Relaxed surfaces of HfTa4Mo5 (R-3m)

Miller indices refer to the conventional cell with roughly a = 4.6 Å, c = 28.0 Å. A slab's termination, or an adsorbate's site, needn't be the most stable one. Unless it was free, the lattice is the bulk crystal's, which may come from another functional.

A (11-20) slab (5 Hf, 25 Mo and 20 Ta atoms), relaxed in r2SCAN:
50
Lattice="7.9132 0 0 2.6377 9.348 0 0 0 24.1373" pbc="T T F"
Hf 0 0 7.443
Mo 2.663 0.993 7.509
Mo 7.916 2.879 7.532
Mo 5.275 4.674 7.544
Mo 2.635 6.469 7.532
Mo 7.888 8.355 7.509
Ta 5.268 1.899 7.621
Ta 2.631 3.738 7.587
Ta 7.92 5.61 7.587
Ta 5.283 7.449 7.621
Mo 6.597 0.968 9.749
Mo 3.954 8.38 9.749
Hf 3.957 0 9.785
Ta 1.312 1.866 9.764
Mo 3.953 2.841 9.78
Ta 6.599 3.749 9.794
Mo 1.319 4.674 9.784
Ta 3.952 5.599 9.794
Mo 6.598 6.507 9.78
Ta 9.239 7.482 9.764
Hf 0 0 12.069
Mo 2.637 0.968 12.069
Ta 5.28 1.875 12.069
Mo 7.915 2.844 12.069
Ta 2.63 3.735 12.069
Mo 5.275 4.674 12.069
Ta 7.921 5.613 12.069
Mo 2.636 6.504 12.069
Ta 5.271 7.473 12.069
Mo 7.914 8.38 12.069
Ta 6.599 3.749 14.344
Ta 3.952 5.599 14.344
Hf 3.957 0 14.353
Mo 6.597 0.968 14.388
Ta 1.312 1.866 14.373
Mo 3.953 2.841 14.357
Mo 1.319 4.674 14.354
Mo 6.598 6.507 14.357
Ta 9.239 7.482 14.373
Mo 3.954 8.38 14.388
Ta 5.268 1.899 16.517
Ta 5.283 7.449 16.517
Mo 2.663 0.993 16.628
Mo 7.916 2.879 16.605
Ta 2.631 3.738 16.55
Mo 5.275 4.674 16.593
Ta 7.92 5.61 16.55
Mo 2.635 6.469 16.605
Mo 7.888 8.355 16.628
Hf 0 0 16.694

A (1 0 -1 10) slab (5 Hf, 25 Mo and 20 Ta atoms), relaxed in r2SCAN:
50
Lattice="4.5687 0 0 0 16.1655 0 0 0 24.2317" pbc="T T F"
Mo 0 1.681 7.544
Hf 2.284 12.9 7.472
Mo 0 14.586 7.541
Ta 2.284 3.255 7.627
Mo 0 4.854 7.575
Ta 2.284 6.454 7.633
Mo 0 8.045 7.602
Mo 0 11.198 7.581
Ta 2.284 0.021 7.659
Ta 2.284 9.651 7.674
Mo 2.284 1.631 9.791
Ta 0 3.236 9.822
Mo 2.284 4.874 9.788
Ta 0 6.464 9.835
Mo 2.284 8.076 9.835
Mo 2.284 11.289 9.835
Ta 0 12.915 9.787
Mo 2.284 14.505 9.817
Hf 0 16.155 9.835
Ta 0 9.69 9.851
Mo 0 1.581 12.146
Hf 2.284 3.228 12.116
Mo 0 4.874 12.085
Ta 2.284 6.472 12.116
Mo 0 8.117 12.1
Ta 2.284 9.701 12.144
Mo 0 11.311 12.116
Ta 2.284 12.92 12.088
Mo 0 14.504 12.132
Ta 2.284 16.15 12.115
Mo 2.284 1.582 14.444
Ta 0 3.22 14.41
Mo 2.284 4.825 14.441
Hf 0 6.467 14.397
Mo 2.284 8.116 14.415
Ta 0 9.706 14.445
Mo 2.284 11.333 14.396
Ta 0 12.931 14.38
Mo 2.284 14.545 14.397
Ta 0 16.157 14.397
Ta 2.284 0.002 16.599
Ta 2.284 3.201 16.605
Ta 2.284 6.435 16.573
Ta 2.284 12.971 16.558
Mo 0 14.577 16.63
Mo 0 1.602 16.656
Mo 0 4.775 16.688
Mo 0 8.035 16.69
Mo 0 11.423 16.651
Hf 2.284 9.722 16.76

A (2 1 -3 10) slab (8 Hf, 40 Mo and 32 Ta atoms), relaxed in r2SCAN:
80
Lattice="10.7339 0 0 -1.9446 11.9301 0 0 0 24.283" pbc="T T F"
Hf 8.855 7.42 7.505
Mo -0.426 5.106 7.62
Mo 2.625 0.325 7.673
Ta 7.807 0.316 7.74
Ta 1.078 2.714 7.748
Mo 6.362 2.743 7.7
Ta 4.949 5.077 7.733
Mo 3.43 7.496 7.717
Ta 2.01 9.84 7.727
Mo 7.215 9.814 7.672
Mo 5.375 0.006 8.833
Mo 9.234 2.396 8.795
Mo 2.48 4.767 8.809
Mo 6.31 7.15 8.813
Mo -0.458 9.529 8.768
Hf -1.939 11.898 8.752
Ta 3.936 2.372 8.885
Ta 7.828 4.77 8.858
Ta 0.956 7.14 8.875
Ta 4.873 9.531 8.888
Mo 1.5 1.971 10.116
Mo 9.239 6.736 10.137
Ta 7.812 9.124 10.114
Mo 6.319 11.525 10.149
Ta 6.837 2 10.17
Hf 0.003 4.363 10.152
Mo 5.374 4.377 10.163
Ta 3.895 6.758 10.167
Mo 2.467 9.152 10.151
Ta 0.989 11.51 10.157
Mo 4.443 1.591 11.487
Ta 9.763 1.562 11.473
Ta 2.943 3.975 11.502
Mo 8.262 3.954 11.504
Mo 1.494 6.361 11.489
Ta 6.831 6.359 11.477
Hf -0.012 8.736 11.497
Mo 5.369 8.746 11.488
Mo -1.494 11.111 11.473
Ta 3.905 11.14 11.514
Hf 1.956 1.204 12.786
Mo 7.309 1.194 12.795
Mo 0.45 3.579 12.794
Ta 5.847 3.581 12.806
Mo 4.417 5.985 12.779
Ta 9.735 5.964 12.781
Mo 8.235 8.349 12.796
Ta 2.915 8.377 12.81
Ta 6.828 10.73 12.769
Mo 1.494 10.758 12.81
Mo 10.211 0.788 14.132
Mo 3.439 3.204 14.146
Ta 8.783 3.182 14.116
Hf 1.941 5.577 14.131
Mo 7.304 5.562 14.12
Ta 5.842 7.94 14.113
Mo 4.415 10.345 14.134
Ta -0.989 10.36 14.126
Ta 4.867 0.816 14.169
Mo 0.445 7.968 14.167
Ta 7.806 0.409 15.395
Ta 0.988 2.799 15.408
Ta 4.85 5.169 15.425
Ta 8.742 7.567 15.398
Mo 7.303 9.934 15.45
Mo 2.402 0.411 15.515
Mo 6.368 2.79 15.469
Mo -0.536 5.172 15.474
Mo 3.445 7.544 15.488
Hf 1.939 9.972 15.531
Ta 7.729 4.863 16.55
Ta 0.867 7.226 16.535
Ta 4.871 9.623 16.543
Mo 5.463 0.125 16.611
Ta 10.669 0.1 16.556
Mo 9.248 2.444 16.566
Mo 6.316 7.196 16.583
Mo -0.68 9.614 16.61
Mo 2.371 4.834 16.663
Hf 3.824 2.519 16.778

A (11-23) slab (10 Hf, 50 Mo and 40 Ta atoms), relaxed in r2SCAN:
100
Lattice="9.713 0 0 2.1489 15.6798 0 0 0 26.0952" pbc="T T F"
Hf 2.281 15.677 7.658
Mo 1.897 5.276 7.93
Mo 2.938 12.983 7.861
Ta 2.322 2.405 8.157
Ta 3.411 10.242 8.163
Mo 4.953 15.338 8.234
Mo 3.834 7.466 8.316
Ta 4.356 4.783 8.518
Ta 5.433 12.614 8.496
Mo 4.881 2.036 8.666
Mo 5.94 9.846 8.672
Ta 6.478 7.141 8.904
Ta 7.541 14.993 8.893
Mo 6.933 4.433 9.038
Mo 8.01 12.273 9.041
Ta 7.493 1.673 9.347
Ta 8.561 9.506 9.328
Mo 9.133 6.784 9.39
Mo 10.197 14.565 9.44
Hf 9.691 4.042 9.579
Hf 10.77 11.81 9.625
Mo 1.643 9.07 9.843
Mo 0.584 1.269 9.905
Ta 2.173 6.373 10.214
Ta 3.244 14.185 10.182
Mo 2.747 3.638 10.406
Mo 3.813 11.441 10.419
Ta 3.262 0.881 10.649
Ta 4.328 8.723 10.656
Mo 5.951 13.835 10.849
Mo 4.888 6.005 10.863
Ta 5.413 3.274 11.094
Ta 6.49 11.106 11.073
Mo 5.911 0.532 11.264
Mo 7 8.363 11.265
Ta 7.576 5.636 11.477
Ta 8.644 13.47 11.473
Mo 8.06 2.919 11.67
Mo 9.143 10.739 11.666
Hf 8.635 0.173 11.935
Hf 9.712 8.011 11.913
Mo 10.255 5.261 12.143
Mo 11.341 13.094 12.154
Ta 1.075 2.533 12.358
Ta 2.143 10.363 12.376
Mo 2.724 7.629 12.628
Mo 3.81 15.454 12.61
Ta 3.223 4.891 12.836
Ta 4.307 12.724 12.824
Mo 3.782 2.144 13.048
Mo 4.857 9.984 13.048
Ta 5.406 7.244 13.271
Ta 6.49 15.077 13.259
Mo 5.903 4.514 13.485
Mo 6.989 12.338 13.467
Ta 6.49 1.755 13.737
Ta 7.571 9.605 13.719
Mo 8.085 6.874 13.941
Mo 9.171 14.707 13.952
Hf 8.642 4.115 14.161
Hf 9.714 11.957 14.182
Mo 9.217 1.369 14.425
Mo 10.283 9.228 14.43
Ta 1.069 6.498 14.622
Ta 2.137 14.332 14.618
Mo 1.653 3.757 14.832
Mo 2.713 11.605 14.83
Ta 2.151 1.014 15.001
Ta 3.223 8.862 15.022
Mo 3.762 6.133 15.247
Mo 4.825 13.963 15.233
Ta 4.302 3.407 15.446
Ta 5.385 11.245 15.439
Mo 4.817 0.65 15.689
Mo 5.9 8.527 15.676
Ta 6.469 5.783 15.913
Ta 7.54 13.595 15.881
Mo 6.981 3.019 16.19
Mo 8.07 10.898 16.252
Hf 7.586 0.246 16.516
Hf 8.656 8.158 16.47
Ta 9.784 2.615 16.749
Mo 9.23 5.403 16.655
Mo 10.293 13.184 16.705
Ta 10.865 10.462 16.767
Mo 1.703 7.695 17.054
Mo 2.78 15.535 17.058
Ta 2.172 4.975 17.202
Ta 3.235 12.827 17.191
Mo 2.683 2.252 17.429
Mo 3.773 10.122 17.424
Ta 4.28 7.354 17.599
Ta 5.357 15.185 17.577
Mo 5.879 12.502 17.779
Ta 5.242 1.883 17.938
Mo 4.76 4.63 17.861
Ta 6.302 9.725 17.932
Mo 6.775 6.984 18.234
Mo 7.816 14.692 18.165
Hf 7.432 4.291 18.437

A (11-23) slab (5 Hf, 25 Mo and 20 Ta atoms), relaxed in r2SCAN with the first 18 atoms held:
50
Lattice="7.9132 0 0 -1.3189 9.6231 0 0 0 25.8638" pbc="T T F"
Mo 6.594 4.682 11.029
Ta 1.319 5.626 11.26
Mo 3.957 6.507 11.475
Hf 6.594 7.454 11.707
Mo 1.319 8.401 11.938
Ta 3.957 9.282 12.153
Mo 0 0.603 12.384
Ta 2.638 1.464 12.594
Mo 5.275 2.371 12.816
Ta 0 3.279 13.038
Mo 2.638 4.14 13.248
Ta 5.275 5.084 13.479
Mo 0 5.965 13.694
Hf 2.638 6.912 13.926
Mo 5.275 7.859 14.157
Ta 0 8.74 14.372
Mo 3.957 0.061 14.603
Ta 6.594 0.921 14.813
Mo 2.482 0.047 7.706
Ta 5.214 0.886 7.927
Mo 0.013 1.699 8.08
Ta 2.607 2.563 8.28
Mo 5.275 3.452 8.442
Ta -0.025 4.35 8.672
Mo 2.599 5.191 8.831
Ta 5.251 6.107 9.12
Mo -0.022 7.02 9.194
Hf 2.648 7.975 9.41
Mo 5.31 8.927 9.623
Ta 1.329 0.197 9.974
Mo 3.975 1.131 10.175
Ta 6.613 2.006 10.415
Mo 1.319 2.928 10.62
Ta 3.952 3.828 10.851
Mo 1.321 1.818 15.02
Ta 3.943 2.726 15.224
Mo 6.584 3.598 15.455
Ta 1.292 4.544 15.684
Mo 3.951 5.427 15.947
Hf 6.581 6.412 16.241
Mo 1.291 7.335 16.422
Ta 3.951 8.256 16.51
Mo 6.626 9.2 16.826
Ta 2.675 0.4 16.969
Mo 5.299 1.27 17.219
Ta 0.033 2.16 17.378
Mo 2.657 3.023 17.642
Ta 5.31 3.864 17.711
Mo 0.055 4.684 18.013
Hf 2.633 5.708 18.206

A (21-31) slab (7 Hf, 35 Mo and 28 Ta atoms), relaxed in r2SCAN with the first 26 atoms held:
70
Lattice="9.713 0 0 -3.2234 11.6498 0 0 0 25.3014" pbc="T T F"
Ta 2.166 6.87 10.785
Mo -0.495 6.134 10.933
Ta 6.469 5.373 11.085
Mo 3.782 4.63 11.233
Ta 1.095 3.886 11.382
Mo 8.059 3.126 11.534
Ta 5.398 2.389 11.681
Mo 2.746 1.656 11.828
Hf 0 0.896 11.98
Mo 6.967 0.136 12.132
Ta 1.092 11.052 12.279
Mo -1.569 10.316 12.426
Ta 5.395 9.555 12.578
Mo 2.708 8.812 12.727
Ta 0.02 8.068 12.875
Mo 6.984 7.307 13.027
Ta 4.323 6.571 13.175
Mo 1.672 5.838 13.321
Hf -1.074 5.078 13.473
Mo 5.892 4.318 13.625
Ta 3.241 3.584 13.772
Mo 0.58 2.848 13.919
Ta 7.544 2.087 14.071
Mo 4.857 1.344 14.22
Ta 2.169 0.6 14.369
Mo 5.91 11.489 14.521
Hf 6.501 11.556 7.648
Mo 3.746 10.791 7.836
Mo -1.584 9.342 8.019
Ta 1.103 10.026 8.017
Ta 5.372 8.674 8.225
Mo 2.682 7.874 8.31
Ta 0 7.167 8.525
Mo 6.939 6.402 8.583
Ta 4.319 5.666 8.797
Hf -1.114 4.191 8.933
Mo 1.688 4.936 8.877
Mo 5.834 3.429 9.151
Mo 0.574 1.993 9.432
Ta 3.221 2.701 9.356
Ta 7.565 1.194 9.623
Mo 4.882 0.491 9.706
Ta -1.046 11.382 9.859
Mo 5.925 10.597 10.056
Ta 3.252 9.862 10.221
Mo 0.596 9.126 10.35
Hf -2.144 8.368 10.508
Mo 4.829 7.593 10.642
Ta 3.236 10.769 14.644
Mo 0.57 10.014 14.811
Hf -2.165 9.231 14.949
Mo 4.821 8.513 15.099
Ta 2.176 7.78 15.197
Ta 6.446 6.232 15.556
Mo -0.494 6.971 15.56
Ta 1.115 4.753 15.794
Mo 3.769 5.514 15.768
Mo 8.05 4.03 16.041
Ta 5.439 3.253 16.093
Mo 2.785 2.562 16.278
Hf 0.006 1.819 16.489
Mo 6.956 1.042 16.57
Ta 4.309 0.339 16.656
Ta 5.404 10.483 16.928
Mo -1.551 11.193 16.876
Mo 2.719 9.758 17.124
Ta 0.078 9.049 17.196
Mo 6.921 8.276 17.36
Mo 1.711 6.864 17.509
Ta 4.318 7.63 17.456

A (1 0 -1 13) slab (6 Hf, 30 Mo and 24 Ta atoms), relaxed in r2SCAN with the first 22 atoms held:
60
Lattice="4.5687 0 0 -2.2843 19.528 0 0 0 26.1396" pbc="T T F"
Hf 2.284 12.58 11.064
Mo 0 10.956 11.288
Ta 2.284 9.364 11.453
Mo 0 7.741 11.675
Ta 2.284 6.159 11.822
Mo 0 4.553 12.011
Ta 2.284 2.948 12.2
Mo 0 1.366 12.346
Ta 0 19.271 12.568
Mo 2.284 17.679 12.733
Hf 0 16.054 12.958
Mo 2.284 14.43 13.182
Ta 0 12.838 13.347
Mo 2.284 11.215 13.569
Ta 0 9.632 13.716
Mo 2.284 8.027 13.905
Ta 0 6.422 14.094
Mo 2.284 4.84 14.24
Ta 0 3.217 14.462
Mo 2.284 1.625 14.627
Hf 0 0 14.852
Mo 0 17.904 15.076
Ta 2.282 2.286 7.807
Mo -0.004 3.857 7.757
Mo -0.002 0.778 7.927
Ta -0.001 18.683 8.122
Mo 2.282 17.112 8.251
Ta -0.002 15.531 8.491
Mo 2.284 13.969 8.59
Ta -0.001 12.344 8.91
Mo 2.284 10.755 8.995
Hf -0.001 9.097 9.13
Mo 2.284 7.438 9.412
Ta -0.001 5.909 9.643
Mo 2.283 4.298 9.656
Ta -0.002 2.673 9.969
Mo 2.283 1.071 10.114
Ta 2.283 18.99 10.302
Mo -0.001 17.412 10.45
Ta 2.283 15.792 10.673
Mo -0.001 14.199 10.836
Ta 2.285 16.311 15.24
Mo 0.001 14.696 15.468
Ta 2.285 13.117 15.61
Mo 0.001 11.519 15.8
Ta 2.285 9.903 15.978
Mo 0.001 8.306 16.136
Ta 2.285 6.679 16.356
Mo 0.001 5.067 16.496
Hf 2.285 3.474 16.803
Mo 0 1.808 16.948
Ta 2.285 0.214 17.015
Mo 2.285 18.129 17.324
Ta 0.001 16.568 17.429
Mo 2.286 14.989 17.661
Ta 0.001 13.392 17.797
Mo 2.286 11.848 18.001
Ta 0.001 10.207 18.115
Mo 2.286 8.714 18.333
Hf 0.002 7.039 18.468

A (2 1 -3 13) slab (9 Hf, 45 Mo and 36 Ta atoms), relaxed in r2SCAN with the first 34 atoms held:
90
Lattice="11.6657 0 0 2.6839 11.7858 0 0 0 25.9155" pbc="T T F"
Mo 1.377 4.999 10.896
Hf 12.56 7.766 11.041
Mo 12.077 10.532 11.187
Ta 8.965 1.501 11.294
Mo 8.485 4.266 11.438
Ta 8.073 7.017 11.533
Mo 7.622 9.776 11.656
Ta 4.488 0.749 11.779
Mo 4.076 3.499 11.874
Ta 3.595 6.265 12.018
Mo 3.167 9.019 12.125
Hf 0 0 12.27
Mo 11.183 2.766 12.416
Ta 10.754 5.521 12.523
Mo 10.274 8.286 12.667
Ta 9.862 11.037 12.762
Mo 6.727 2.01 12.885
Ta 6.277 4.769 13.008
Mo 5.865 7.519 13.103
Ta 5.385 10.285 13.247
Mo 2.272 1.254 13.354
Hf 1.789 4.02 13.499
Mo 12.972 6.787 13.645
Ta 12.543 9.541 13.752
Mo 9.379 0.521 13.896
Ta 8.967 3.271 13.991
Mo 8.517 6.03 14.114
Ta 8.066 8.789 14.237
Mo 7.654 11.54 14.332
Ta 4.49 2.52 14.476
Mo 4.061 5.274 14.583
Hf 3.578 8.04 14.728
Mo 3.096 10.807 14.874
Ta 11.649 1.775 14.981
Mo 9.411 10.159 7.743
Ta 6.34 1.182 7.859
Mo 5.889 3.994 7.915
Ta 5.458 6.692 8.059
Mo 4.956 9.414 8.15
Ta 1.835 0.35 8.305
Mo 1.478 3.111 8.349
Ta 12.627 5.895 8.543
Mo 12.049 8.648 8.546
Hf 11.68 11.453 8.52
Mo 8.44 2.463 8.709
Ta 8.025 5.222 8.89
Mo 7.654 8.029 8.928
Ta 7.197 10.755 9.098
Mo 4.054 1.753 9.176
Ta 3.618 4.501 9.339
Mo 3.151 7.255 9.388
Mo 11.24 0.974 9.629
Ta 2.666 9.988 9.584
Hf 10.739 3.727 9.759
Mo 10.252 6.506 9.876
Ta 9.865 9.265 10.103
Mo 6.718 0.252 10.211
Ta 6.279 3.021 10.337
Mo 5.845 5.783 10.438
Ta 5.379 8.526 10.561
Mo 4.964 11.266 10.646
Ta 1.796 2.246 10.783
Mo 11.172 4.537 15.128
Ta 10.759 7.288 15.224
Mo 10.307 10.044 15.335
Ta 7.179 1.005 15.436
Mo 6.734 3.759 15.55
Ta 6.267 6.517 15.704
Mo 5.848 9.304 15.836
Hf 2.714 0.328 16.045
Mo 2.216 3.058 16.139
Ta 1.798 5.811 16.177
Mo 12.968 8.564 16.386
Ta 12.541 11.313 16.431
Mo 9.403 2.267 16.597
Ta 8.954 5.039 16.679
Mo 8.534 7.777 16.827
Ta 8.108 10.571 16.857
Mo 5.032 1.552 17.071
Ta 3.526 9.882 17.233
Hf 4.432 4.317 17.262
Mo 3.999 7.115 17.329
Mo 0.3 0.922 17.427
Ta 11.622 3.667 17.473
Mo 11.203 6.389 17.62
Ta 10.696 9.183 17.736
Mo 7.59 0.041 17.868
Ta 7.116 2.835 17.911
Mo 6.71 5.537 18.114
Hf 6.211 8.279 18.241

A (21-37) slab (8 Hf, 40 Mo and 32 Ta atoms), relaxed in r2SCAN with the first 30 atoms held:
80
Lattice="11.6657 0 0 -5.4033 10.3389 0 0 0 26.0679" pbc="T T F"
Hf 3.578 6.917 11.003
Mo 3.167 4.138 11.129
Ta 2.701 1.392 11.279
Mo -3.117 8.954 11.406
Ta 8.066 6.218 11.563
Mo 7.622 3.459 11.703
Ta 7.178 0.699 11.843
Mo 1.292 8.302 12
Ta 0.878 5.525 12.128
Mo 0.412 2.779 12.277
Hf 0 0 12.404
Mo 5.851 7.56 12.53
Ta 5.385 4.814 12.68
Mo 4.97 2.037 12.807
Ta -0.916 9.639 12.964
Mo -1.36 6.88 13.104
Ta -1.804 4.121 13.244
Mo 9.379 1.385 13.401
Ta 3.562 8.946 13.529
Mo 3.096 6.2 13.678
Hf 2.684 3.422 13.805
Mo 2.272 0.643 13.931
Ta -3.597 8.235 14.081
Mo 7.654 5.458 14.208
Ta 7.172 2.722 14.365
Mo 1.324 10.302 14.505
Ta 0.88 7.542 14.645
Mo 0.397 4.806 14.802
Ta -0.017 2.029 14.93
Mo 5.78 9.622 15.079
Mo 5.758 3.416 7.81
Ta 5.298 0.72 7.872
Mo -0.535 8.367 7.983
Mo 10.141 2.831 8.221
Ta -1.016 5.616 8.18
Hf 4.454 10.293 8.212
Mo 4.03 7.568 8.456
Mo 3.192 2.041 8.63
Ta 3.594 4.787 8.613
Ta -2.71 9.661 8.827
Mo -3.169 6.95 8.925
Mo 7.589 1.474 9.143
Ta 8.067 4.186 9.108
Ta 1.796 9.02 9.339
Mo 1.331 6.312 9.395
Hf 0.882 3.489 9.537
Mo 0.498 0.712 9.665
Mo 5.866 5.532 9.916
Ta 6.267 8.331 9.907
Ta 5.385 2.774 10.231
Mo 4.938 0.034 10.326
Ta -0.906 7.64 10.475
Mo -1.383 4.888 10.597
Ta 9.877 2.082 10.705
Mo 3.993 9.685 10.835
Hf 5.367 6.842 15.203
Mo 4.95 4.081 15.349
Ta 4.489 1.335 15.489
Mo -1.328 8.876 15.608
Ta -1.816 6.128 15.729
Mo 9.409 3.394 15.86
Ta 8.944 0.636 16.069
Mo 3.073 8.214 16.226
Ta 2.676 5.442 16.309
Mo 2.201 2.72 16.526
Hf -3.603 10.263 16.681
Mo 7.628 7.457 16.79
Ta 7.155 4.743 16.862
Mo 6.725 1.991 17.021
Ta 0.895 9.588 17.099
Mo 0.446 6.83 17.279
Ta -0.025 4.092 17.375
Mo -0.494 1.402 17.535
Ta 5.356 8.943 17.49
Mo 4.912 6.171 17.747
Mo 4.255 0.561 17.971
Hf 4.481 3.487 17.985
Ta -1.678 8.137 18.029
Mo -2.183 5.391 18.227
Ta 9.036 2.763 18.263

A (1 1 -2 15) slab (8 Hf, 40 Mo and 32 Ta atoms), relaxed in r2SCAN with the first 25 atoms held:
80
Lattice="7.9132 0 0 -1.3189 14.7594 0 0 0 26.5436" pbc="T T F"
Mo 1.319 1.195 11.772
Mo 2.638 4.153 11.779
Mo 3.957 7.155 11.84
Mo 5.275 10.113 11.847
Mo 6.594 13.034 11.81
Ta 3.957 1.811 12.524
Hf 5.275 4.77 12.533
Ta 6.594 7.73 12.542
Ta 0 10.674 12.533
Ta 1.319 13.626 12.533
Mo 6.594 2.385 13.226
Mo 3.957 14.187 13.218
Mo 0 5.388 13.287
Mo 1.319 8.345 13.294
Mo 2.638 11.266 13.256
Ta 0 0.043 13.97
Hf 1.319 3.003 13.98
Ta 2.638 5.962 13.989
Ta 3.957 8.907 13.98
Ta 5.275 11.858 13.979
Mo 2.638 0.617 14.672
Mo 3.957 3.62 14.734
Mo 5.275 6.578 14.741
Mo 6.594 9.498 14.703
Mo 0 12.419 14.665
Mo 2.619 0.493 7.685
Mo -0.054 12.705 7.72
Hf 1.316 10.126 8.236
Ta 5.248 1.136 8.332
Ta 2.623 13.042 8.329
Ta 6.687 4.063 8.417
Ta 0.158 7.056 8.451
Mo -0.004 1.788 8.884
Mo 1.287 4.711 8.895
Mo 2.604 7.709 8.906
Mo 3.952 10.772 8.921
Mo 5.318 13.599 8.883
Hf 5.231 8.349 9.542
Ta 2.627 2.37 9.611
Ta 3.873 5.353 9.691
Ta 6.582 11.296 9.658
Ta 0.016 14.224 9.715
Mo 5.286 2.961 10.287
Mo 6.605 5.918 10.293
Mo 3.998 0.024 10.366
Mo 0.009 8.905 10.353
Mo 1.326 11.859 10.383
Ta 6.609 0.628 11.095
Ta 0.021 3.562 11.11
Hf 1.334 6.532 11.146
Ta 2.652 9.493 11.085
Ta 3.971 12.431 11.112
Hf 5.257 1.243 15.385
Ta 6.578 4.208 15.429
Ta -0.017 7.149 15.418
Ta 1.307 10.096 15.403
Ta 2.625 13.044 15.431
Mo 2.598 7.753 16.146
Mo 3.95 10.669 16.136
Mo -0.019 1.853 16.227
Mo 1.288 4.835 16.173
Mo 5.267 13.631 16.168
Ta 3.941 5.394 16.85
Ta 5.268 8.302 16.793
Ta 2.671 2.46 16.886
Ta 6.606 11.224 16.854
Hf 0.051 14.191 16.96
Mo 4.014 0.077 17.628
Mo -0.053 8.906 17.645
Mo 1.321 11.752 17.583
Mo 5.294 3.085 17.663
Mo 6.606 5.995 17.658
Ta 6.459 0.761 18.086
Ta 0.046 3.702 18.178
Ta 2.653 9.48 18.183
Ta 1.341 6.566 18.253
Hf 3.934 12.418 18.27
Mo 2.639 4.349 18.815
Mo 4.014 7.177 18.801
Mo 5.309 9.785 18.794

A (12-38) slab (8 Hf, 40 Mo and 32 Ta atoms), relaxed in r2SCAN:
80
Lattice="10.7339 0 0 -3.8891 11.4448 0 0 0 25.7294" pbc="T T F"
Mo -0.292 1.914 7.672
Ta 4.943 1.642 7.77
Ta 5.931 4.711 7.988
Mo 0.31 4.837 7.994
Hf 6.859 7.878 8.08
Mo 1.17 7.798 8.258
Mo 2.271 10.799 8.449
Mo 7.265 2.51 8.544
Ta -2.855 11.012 8.454
Ta 1.929 2.562 8.661
Mo 8.341 5.603 8.801
Ta 2.79 5.641 8.904
Mo -1.382 8.685 9.076
Ta 3.768 8.698 9.196
Hf 8.8 0.276 9.279
Mo 3.45 0.269 9.439
Mo 4.388 3.313 9.638
Ta -0.96 3.336 9.741
Mo 5.34 6.403 9.841
Ta -0.044 6.406 10.062
Mo 6.393 9.498 10.153
Ta 0.953 9.445 10.328
Mo 0.549 1.11 10.523
Ta 5.884 1.055 10.574
Mo 1.479 4.18 10.798
Hf 6.839 4.156 10.818
Mo 2.401 7.221 11.046
Ta 7.798 7.248 11.027
Ta -1.931 10.297 11.348
Mo 3.406 10.294 11.312
Ta 2.957 1.93 11.647
Mo 8.334 1.919 11.631
Mo -1.444 5.001 11.939
Ta 3.913 5.002 11.904
Hf 4.884 8.084 12.132
Mo -0.499 8.066 12.201
Ta 5.884 11.136 12.4
Mo 0.476 11.108 12.487
Ta 0.017 2.744 12.718
Mo 5.36 2.713 12.729
Ta 0.994 5.806 13.011
Mo 6.385 5.837 13
Mo 7.38 8.888 13.242
Ta 1.972 8.859 13.329
Mo 1.51 0.485 13.529
Hf 6.861 0.466 13.597
Mo 2.455 3.549 13.791
Ta 7.832 3.549 13.825
Ta -1.946 6.621 14.082
Mo 3.411 6.632 14.098
Ta -0.947 9.698 14.381
Mo 4.45 9.702 14.417
Ta 3.946 1.302 14.703
Mo 9.344 1.33 14.683
Mo -0.468 4.37 14.931
Hf 4.906 4.394 14.911
Mo 0.462 7.441 15.207
Ta 5.86 7.495 15.155
Ta 6.903 10.55 15.401
Mo 1.462 10.497 15.576
Ta 1.055 2.144 15.667
Mo 6.405 2.147 15.888
Ta 1.971 5.215 15.988
Mo 7.357 5.238 16.091
Mo -2.439 8.281 16.29
Hf 2.945 8.274 16.451
Ta 4.087 11.298 16.533
Mo -1.497 11.31 16.653
Ta 8.955 2.909 16.826
Mo 3.403 2.948 16.928
Ta -0.918 5.988 17.068
Mo 4.48 6.041 17.186
Ta -0.023 8.983 17.275
Mo 5.585 9.196 17.28
Mo -0.159 0.753 17.472
Hf 4.886 0.672 17.65
Mo 0.701 3.714 17.736
Ta 5.813 3.84 17.741
Ta 6.802 6.909 17.96
Mo 1.303 6.636 18.057
